Relaxed structures: I41/amd YVO4(100) on Fm-3m PbS(111)

2 cells of YVO4(100) on 6 of PbS(111), with [010] along [1-21]; the film is strained by +2.5% and +0.3% in the plane and −0.4% along its normal. The learned potential PET-MAD placed the film on the substrate, for up to three pairs of terminations. DFT then relaxed up to 6 Å on each side of the interface, with the rest of the substrate held and the rest of the film rigid, and the same atoms of each slab alone.

The strained slab of I41/amd YVO4(100) alone (96 O, 24 V and 24 Y atoms), relaxed in r2SCAN+rVV10:
144
Lattice="0 7.2804 0 -12.6099 0 0 0 0 33.6" pbc="T T F"
O -7.473 1.671 6.724
O -1.169 1.671 6.723
O -6.739 5.313 6.723
O -0.435 5.312 6.723
O -11.486 0.352 7.863
O -5.181 0.352 7.864
V -6.31 1.672 7.91
V -0.005 1.672 7.91
O -11.487 2.992 7.863
O -5.182 2.992 7.862
O -9.031 3.992 7.862
O -2.726 3.991 7.863
V -7.903 5.312 7.91
V -1.598 5.312 7.91
O -9.032 6.631 7.863
O -2.727 6.631 7.862
Y -9.412 1.671 8.034
Y -3.107 1.671 8.034
Y -11.107 5.312 8.034
Y -4.802 5.312 8.034
O -7.386 1.672 9.28
O -1.081 1.671 9.28
O -6.828 5.312 9.28
O -0.523 5.312 9.28
O -9.939 1.672 10.204
O -3.634 1.672 10.204
O -10.58 5.313 10.204
O -4.274 5.313 10.204
O -12.139 0.345 11.505
O -5.834 0.345 11.504
V -11.068 1.673 11.504
Y -7.902 1.673 11.489
V -4.763 1.673 11.504
Y -1.597 1.673 11.489
O -12.139 3 11.502
O -5.834 3 11.502
O -8.38 3.986 11.503
O -2.075 3.986 11.503
V -9.451 5.313 11.503
Y -6.312 5.313 11.489
V -3.146 5.313 11.503
Y -0.007 5.313 11.489
O -8.38 6.641 11.504
O -2.075 6.641 11.504
O -9.976 1.675 12.816
O -3.671 1.675 12.816
O -10.545 5.312 12.815
O -4.24 5.312 12.815
O -7.399 1.677 13.716
O -1.094 1.677 13.716
O -6.816 5.31 13.715
O -0.511 5.31 13.715
O -11.549 0.331 15.029
O -5.244 0.331 15.029
V -12.605 1.675 15.032
Y -9.455 1.672 15.032
V -6.3 1.675 15.032
Y -3.15 1.672 15.032
O -11.544 3.015 15.035
O -5.239 3.015 15.035
O -8.973 3.972 15.035
O -2.668 3.972 15.035
Y -11.064 5.314 15.033
V -7.914 5.312 15.031
Y -4.759 5.314 15.033
V -1.609 5.312 15.031
O -8.975 6.653 15.029
O -2.67 6.653 15.029
O -7.393 1.672 16.35
O -1.087 1.672 16.35
O -6.823 5.315 16.352
O -0.518 5.315 16.352
O -9.969 1.67 17.25
O -3.664 1.67 17.25
O -10.551 5.317 17.252
O -4.246 5.317 17.252
O -12.126 0.332 18.57
O -5.821 0.332 18.57
V -11.066 1.672 18.567
Y -7.911 1.673 18.569
V -4.761 1.672 18.567
Y -1.606 1.673 18.569
O -12.128 3.013 18.565
O -5.823 3.013 18.565
O -8.397 3.971 18.565
O -2.092 3.971 18.565
Y -12.608 5.312 18.568
V -9.453 5.315 18.568
Y -6.303 5.312 18.568
V -3.148 5.315 18.568
O -8.391 6.655 18.571
O -2.086 6.655 18.571
O -9.976 1.675 19.887
O -3.671 1.675 19.887
O -10.545 5.312 19.886
O -4.24 5.312 19.886
O -7.399 1.677 20.788
O -1.094 1.677 20.788
O -6.816 5.31 20.786
O -0.511 5.31 20.786
O -11.531 0.348 22.093
O -5.226 0.348 22.093
V -12.604 1.673 22.095
Y -9.465 1.673 22.116
V -6.299 1.673 22.095
Y -3.16 1.673 22.116
O -11.53 2.998 22.101
O -5.226 2.998 22.101
O -8.986 3.988 22.098
O -2.681 3.988 22.098
Y -11.052 5.314 22.117
V -7.914 5.312 22.095
Y -4.747 5.314 22.117
V -1.609 5.312 22.095
O -8.989 6.636 22.095
O -2.684 6.636 22.095
O -7.426 1.668 23.394
O -1.121 1.668 23.394
O -6.787 5.315 23.394
O -0.482 5.315 23.394
O -9.971 1.667 24.325
O -3.666 1.667 24.325
O -10.544 5.313 24.326
O -4.239 5.313 24.326
Y -7.955 1.669 25.562
Y -1.65 1.669 25.562
Y -12.563 5.31 25.561
Y -6.258 5.31 25.561
O -12.184 0.353 25.745
O -5.879 0.353 25.745
V -11.056 1.67 25.694
V -4.751 1.67 25.694
O -12.186 2.986 25.741
O -5.881 2.986 25.741
O -8.331 3.994 25.742
O -2.026 3.994 25.742
V -9.46 5.311 25.695
V -3.155 5.311 25.695
O -8.33 6.628 25.747
O -2.025 6.628 25.747
O -9.889 1.674 26.876
O -3.584 1.674 26.876
O -10.628 5.308 26.876
O -4.323 5.308 26.876
